Relaxed point defects in Ni7Sr14O27 (Immm)

Each is one defect in a periodic cell, named by the atoms that it adds and removes. Nearby atoms may have rearranged, and its site needn't be the most stable one. Unless it was free, the lattice is the bulk crystal's, which may come from another functional.

One O vacancy (Ni21O80Sr42, net moment 8.1 μB), relaxed in r2SCAN+U:
143
Lattice="-11.3799 0 0 0 0 -12.3608 17.0698 -13.406 18.5413" pbc="T T T"
O -7.574 0 -10.477
O -3.793 0 -10.47
O -0.012 0 -10.477
O -5.701 -1.923 -8.111
O -1.885 -1.923 -8.111
O 1.897 -1.828 -8.07
Sr -7.491 0 -7.998
Sr -0.095 0 -7.998
Sr -3.793 0 -7.92
O 1.897 -3.854 -6.18
O -5.74 -3.816 -6.18
O -1.847 -3.816 -6.18
Ni 1.897 -1.995 -6.18
Ni -5.707 -1.913 -6.18
O -3.793 -1.95 -6.18
Ni -1.88 -1.913 -6.18
O -7.642 -1.741 -6.18
O 0.055 -1.741 -6.18
O -5.63 0 -6.18
O -1.957 0 -6.18
Sr -3.793 -3.842 -4.455
Sr -0.008 -3.849 -4.442
Sr 3.801 -3.849 -4.442
Sr -7.491 0 -4.363
Sr -3.793 0 -4.441
Sr -0.095 0 -4.363
O 1.897 -5.757 -4.253
O -1.892 -5.749 -4.254
O 5.685 -5.749 -4.254
O 1.897 -1.828 -4.29
O -5.701 -1.923 -4.249
O -1.885 -1.923 -4.249
O -3.793 -3.805 -1.941
O 0.004 -3.805 -1.945
O 3.789 -3.805 -1.945
O -7.574 0 -1.884
O -3.793 0 -1.891
O -0.012 0 -1.884
Sr -5.681 -1.997 -1.81
Sr -1.905 -1.997 -1.81
Sr 1.897 -1.987 -1.817
Sr -1.895 -5.73 -1.743
Sr 1.897 -5.74 -1.74
Sr 5.689 -5.73 -1.743
Ni -0.003 -7.653 0
O 1.897 -7.665 0
Ni 3.796 -7.653 0
O 5.695 -7.635 0
Ni 7.587 -7.636 0
O 9.478 -7.635 0
O -3.793 -5.689 0
O 0.005 -5.713 0
O 3.789 -5.713 0
O -5.688 -3.759 0
Ni -3.793 -3.809 0
O -1.899 -3.759 0
Ni 0.003 -3.81 0
Ni 3.791 -3.81 0
O 1.897 -3.749 0
O -7.587 -1.783 0
O -3.793 -1.785 0
O 0 -1.783 0
Ni -7.577 0 0
Ni -3.793 0 0
Ni -0.009 0 0
Sr 1.897 -9.564 1.725
Sr 5.682 -9.558 1.738
Sr 9.491 -9.558 1.738
Sr -1.895 -5.73 1.743
Sr 1.897 -5.74 1.74
Sr 5.689 -5.73 1.743
Sr -5.681 -1.997 1.81
Sr -1.905 -1.997 1.81
Sr 1.897 -1.987 1.817
O -0.005 -7.657 1.927
O 3.798 -7.657 1.927
O 7.587 -7.649 1.928
O -3.793 -3.805 1.941
O 0.004 -3.805 1.945
O 3.789 -3.805 1.945
O 1.897 -9.601 4.239
O 5.694 -9.601 4.236
O 9.479 -9.601 4.236
O 1.897 -5.757 4.253
O -1.892 -5.749 4.254
O 5.685 -5.749 4.254
Sr 3.785 -11.409 4.371
Sr 7.587 -11.419 4.363
Sr 11.389 -11.409 4.371
Sr -0.001 -7.676 4.438
Sr 3.794 -7.676 4.438
Sr 7.587 -7.666 4.441
Sr -0.008 -3.849 4.442
Sr 3.801 -3.849 4.442
Sr -3.793 -3.842 4.455
O 5.69 -11.623 6.18
O 9.483 -11.623 6.18
O 13.277 -11.621 6.18
O 7.587 -9.657 6.18
Ni 1.897 -9.597 6.18
O 3.791 -9.647 6.18
Ni 5.693 -9.596 6.18
Ni 9.481 -9.596 6.18
O 11.382 -9.647 6.18
O 1.897 -7.717 6.18
O 5.694 -7.693 6.18
O 9.479 -7.693 6.18
Ni -1.894 -5.753 6.18
O 0.005 -5.771 6.18
Ni 1.897 -5.77 6.18
O 3.789 -5.771 6.18
Ni 5.687 -5.753 6.18
O -3.793 -5.741 6.18
Sr -0.001 -7.676 7.923
Sr 3.794 -7.676 7.923
Sr 7.587 -7.666 7.92
Sr 3.785 -11.409 7.99
Sr 7.587 -11.419 7.998
Sr 11.389 -11.409 7.99
O 1.897 -9.601 8.122
O 5.694 -9.601 8.125
O 9.479 -9.601 8.125
O 3.805 -11.483 10.43
O 11.369 -11.483 10.43
O -0.005 -7.657 10.434
O 3.798 -7.657 10.434
O 7.587 -7.649 10.433
O 7.587 -11.578 10.471
Sr 1.897 -9.564 10.636
Sr 5.682 -9.558 10.622
Sr 9.491 -9.558 10.622
O 5.745 -11.665 12.361
O 9.428 -11.665 12.361
Ni 3.81 -11.493 12.361
Ni 11.363 -11.493 12.361
O 13.277 -11.456 12.361
Ni 7.587 -11.411 12.361
O 3.843 -9.59 12.361
O 7.587 -9.552 12.361
O 11.33 -9.59 12.361
O 7.587 -11.578 14.251
O 3.805 -11.483 14.292
O 11.369 -11.483 14.292
